Relaxed crystal structures

K2CuVO5 (P21/m), relaxed in r2SCAN+rVV10:
{"group": "P2_1/m", "cell": {"a": 7.059, "b": 5.886, "c": 7.164, "beta": 97.44}, "sites": [["Cu", "2a", 0, 0, 0], ["V", "2e", 0.3068, 0.25, 0.2601], ["K", "2e", 0.8491, 0.25, 0.5491], ["K", "2e", 0.4175, 0.25, 0.8018], ["O", "2e", 0.0547, 0.25, 0.8724], ["O", "4f", 0.2445, 0.0044, 0.1253], ["O", "2e", 0.5424, 0.25, 0.3125], ["O", "2e", 0.1965, 0.25, 0.4544]]}

K2AgVO5 (P21/m), relaxed in r2SCAN+rVV10:
{"group": "P2_1/m", "cell": {"a": 7.238, "b": 6.044, "c": 7.197, "beta": 96.4}, "sites": [["Ag", "2a", 0, 0, 0], ["V", "2e", 0.3092, 0.25, 0.2655], ["K", "2e", 0.8468, 0.25, 0.5439], ["K", "2e", 0.4213, 0.25, 0.783], ["O", "2e", 0.067, 0.25, 0.8469], ["O", "4f", 0.2603, 0.0077, 0.1309], ["O", "2e", 0.5345, 0.25, 0.3385], ["O", "2e", 0.1842, 0.25, 0.4475]]}

K2VF7 (Imm2), relaxed in r2SCAN+rVV10:
{"group": "Imm2", "cell": {"a": 8.258, "b": 6.395, "c": 6.363}, "sites": [["V", "2a", 0, 0, 0], ["K", "4c", 0.2451, 0, 0.5308], ["F", "4c", 0.2168, 0, -0.0035], ["F", "2a", 0, 0, 0.2948], ["F", "4d", 0, 0.2778, 0.0933], ["F", "4d", 0, 0.1743, 0.7608]]}

K2VF7 (Cmme), relaxed in r2SCAN+rVV10:
{"group": "Cmme", "cell": {"a": 8.02, "b": 7.56, "c": 10.027}, "sites": [["K", "4a", 0.25, 0, 0], ["K", "4g", 0, 0.25, 0.6341], ["V", "4g", 0, 0.25, 0.2377], ["F", "4g", 0, 0.25, 0.0451], ["F", "8n", 0.2224, 0.25, 0.2252], ["F", "8m", 0, 0.4866, 0.1783], ["F", "8m", 0, 0.395, 0.3873]]}

K2VF7 (Pmmn), relaxed in r2SCAN+rVV10:
{"group": "Pmmn", "origin": 2, "cell": {"a": 5.417, "b": 5.475, "c": 9.897}, "sites": [["K", "2a", 0.25, 0.25, 0.1345], ["K", "2b", 0.25, 0.75, 0.5065], ["V", "2a", 0.25, 0.25, 0.7437], ["F", "2a", 0.25, 0.25, 0.5456], ["F", "4e", 0.25, 0.0438, 0.8919], ["F", "8g", 0.0068, 0.0312, 0.7007]]}

K5V3F20 (C2/m), relaxed in r2SCAN+rVV10:
{"group": "C2/m", "cell": {"a": 27.444, "b": 5.555, "c": 5.567, "beta": 103.38}, "sites": [["V", "2a", 0, 0, 0], ["V", "4i", 0.6606, 0, 0.6678], ["K", "2d", 0, 0.5, 0.5], ["K", "4i", 0.1259, 0, 0.0753], ["K", "4i", 0.247, 0, 0.7336], ["F", "4i", 0.7337, 0, 0.7068], ["F", "8j", 0.6067, 0.2011, 0.649], ["F", "8j", 0.6698, 0.2155, 0.4336], ["F", "8j", 0.6839, 0.2155, 0.9202], ["F", "4i", 0.0294, 0, 0.7476], ["F", "8j", 0.042, 0.2285, 0.1477]]}

K5V3F20 (P-1), relaxed in r2SCAN+rVV10:
{"group": "P-1", "cell": {"a": 5.703, "b": 5.611, "c": 13.092, "alpha": 85.63, "beta": 99.54, "gamma": 89.94}, "sites": [["K", "1a", 0, 0, 0], ["V", "1e", 0.5, 0.5, 0], ["K", "2i", 0.2649, 0.2533, 0.4951], ["K", "2i", 0.6904, 0.2945, 0.2531], ["V", "2i", 0.1642, 0.785, 0.3195], ["F", "2i", 0.9627, 0.5604, 0.3671], ["F", "2i", 0.9605, 0.9865, 0.3696], ["F", "2i", 0.0688, 0.01, 0.2089], ["F", "2i", 0.0879, 0.6109, 0.2081], ["F", "2i", 0.2676, 0.7587, 0.4701], ["F", "2i", 0.4101, 0.9944, 0.3352], ["F", "2i", 0.4125, 0.5663, 0.3395], ["F", "2i", 0.211, 0.6206, 0.9505], ["F", "2i", 0.3752, 0.2672, 0.0738], ["F", "2i", 0.475, 0.3172, 0.8941]]}

K5V3F20 (P-1), relaxed in r2SCAN+rVV10:
{"group": "P-1", "cell": {"a": 5.46, "b": 6.373, "c": 11.854, "alpha": 74.93, "beta": 76.99, "gamma": 90.01}, "sites": [["K", "1a", 0, 0, 0], ["K", "2i", 0.1323, 0.6543, 0.7535], ["K", "2i", 0.2475, 0.2848, 0.4912], ["V", "1e", 0.5, 0.5, 0], ["V", "2i", 0.3526, 0.8564, 0.3086], ["F", "2i", 0.0965, 0.0229, 0.3602], ["F", "2i", 0.1195, 0.627, 0.3273], ["F", "2i", 0.2039, 0.6226, 0.0012], ["F", "2i", 0.2259, 0.9404, 0.1766], ["F", "2i", 0.2636, 0.7176, 0.4811], ["F", "2i", 0.3723, 0.2748, 0.9675], ["F", "2i", 0.3709, 0.0226, 0.8115], ["F", "2i", 0.3962, 0.377, 0.1571], ["F", "2i", 0.4374, 0.3687, 0.6785], ["F", "2i", 0.4756, 0.9727, 0.626]]}

K5V3F20 (P-1), relaxed in r2SCAN:
{"group": "P-1", "cell": {"a": 5.5, "b": 6.332, "c": 12.273, "alpha": 75.28, "beta": 78.19, "gamma": 89.67}, "sites": [["K", "1a", 0, 0, 0], ["K", "2i", 0.1428, 0.6577, 0.7498], ["K", "2i", 0.2487, 0.2797, 0.4939], ["V", "1e", 0.5, 0.5, 0], ["V", "2i", 0.3404, 0.8534, 0.3103], ["F", "2i", 0.0934, 0.0261, 0.3611], ["F", "2i", 0.1123, 0.6227, 0.3306], ["F", "2i", 0.2158, 0.629, -0.0215], ["F", "2i", 0.1978, 0.9374, 0.1856], ["F", "2i", 0.2642, 0.7214, 0.4764], ["F", "2i", 0.3842, 0.2633, 0.9731], ["F", "2i", 0.397, 0.0333, 0.8077], ["F", "2i", 0.369, 0.4003, 0.1497], ["F", "2i", 0.4483, 0.3734, 0.6751], ["F", "2i", 0.4786, 0.9722, 0.63]]}

K2VO2F3 (Pnma), relaxed in r2SCAN+rVV10:
{"group": "Pnma", "cell": {"a": 7.219, "b": 5.59, "c": 11.26}, "sites": [["K", "4c", 0.6865, 0.25, 0.0892], ["K", "4c", 0.973, 0.25, 0.7852], ["V", "4c", 0.2037, 0.25, 0.0718], ["O", "8d", 0.3262, 0.0204, 0.1147], ["F", "4a", 0, 0, 0], ["F", "4c", 0.0306, 0.25, 0.1941], ["F", "4c", 0.2753, 0.25, 0.9104]]}

K5V3F20 (P21/c), relaxed in r2SCAN+rVV10:
{"group": "P2_1/c", "cell": {"a": 6.398, "b": 5.465, "c": 22.958, "beta": 105.56}, "sites": [["K", "2a", 0, 0, 0], ["V", "2d", 0.5, 0, 0.5], ["K", "4e", 0.6547, 0.9899, 0.1238], ["K", "4e", 0.7137, 0.4985, 0.2454], ["V", "4e", 0.144, 0.5052, 0.1545], ["F", "4e", 0.9773, 0.2754, 0.1794], ["F", "4e", 0.3732, 0.2827, 0.1637], ["F", "4e", 0.3769, 0.2057, 0.0014], ["F", "4e", 0.0628, 0.3171, 0.0874], ["F", "4e", 0.2834, 0.4982, 0.2412], ["F", "4e", 0.2778, 0.6464, 0.0168], ["F", "4e", 0.02, 0.724, 0.0946], ["F", "4e", 0.6252, 0.4745, 0.079], ["F", "4e", 0.3674, 0.7229, 0.1608], ["F", "4e", 0.9759, 0.7098, 0.1884]]}

K5V3F20 (P-1), relaxed in r2SCAN+rVV10:
{"group": "P-1", "cell": {"a": 5.372, "b": 5.567, "c": 27.368, "alpha": 88.82, "beta": 80.21, "gamma": 88.6}, "sites": [["K", "2i", 1.1724, 0.777, 0.09], ["K", "2i", 1.0181, 0.2714, 0.1864], ["K", "2i", 0.2963, 0.763, 0.4504], ["K", "2i", 0.4091, 0.2704, 0.3181], ["K", "2i", 0.9143, 0.766, 0.3164], ["V", "2i", 0.6588, 0.2755, 0.0641], ["V", "2i", 0.4968, 0.7794, 0.2277], ["V", "2i", 0.8328, 0.2589, 0.4063], ["F", "2i", -0.0832, 0.3766, 0.0928], ["F", "2i", 0.7278, -0.0175, 0.0857], ["F", "2i", 0.399, 0.1591, 0.0413], ["F", "2i", 0.5943, 0.5713, 0.0446], ["F", "2i", 0.4486, 0.3349, 0.1217], ["F", "2i", 0.8634, 0.2321, 0.0073], ["F", "2i", 0.255, 1.0185, 0.246], ["F", "2i", 0.0731, 0.0205, 0.3885], ["F", "2i", 0.2587, 0.548, 0.2383], ["F", "2i", 0.0663, 0.4951, 0.3933], ["F", "2i", 0.3484, 0.8272, 0.1723], ["F", "2i", 0.9928, 0.2289, 0.4608], ["F", "2i", 0.4241, 0.7638, 0.3003], ["F", "2i", 0.897, 0.2707, 0.3338], ["F", "2i", 0.7626, 0.7619, 0.1756], ["F", "2i", 0.5745, 0.2685, 0.4604], ["F", "2i", 0.6963, 0.5289, 0.2457], ["F", "2i", 0.6245, 0.5037, 0.39], ["F", "2i", 0.7018, 1.0096, 0.2446], ["F", "2i", 0.626, 0.0262, 0.391]]}
